Relaxed structures: Sr2AsF

One point defect at a time was put into strained Sr2AsF: F vacancy; As vacancy. The perfect cell has 32 atoms. Its lattice was held, and the atoms relaxed.

A neutral As vacancy in Sr2AsF (P4/mmm), under -3% of biaxial strain in the (001) plane (on the ordered crystal's own axes), 32-atom cell, relaxed in PBEsol (Quantum ESPRESSO):
{"group": "I4/mmm", "cell": {"a": 9.696, "c": 16.426}, "sites": [["As", "2a", 0, 0, 0], ["As", "4c", 0, 0.5, 0], ["As", "4d", 0, 0.5, 0.25], ["As", "4e", 0, 0, 0.2532], ["F", "16m", 0.2492, 0.2492, 0.3751], ["Sr", "16n", 0, 0.2488, 0.1234], ["Sr", "16n", 0, 0.2545, 0.3716]]}
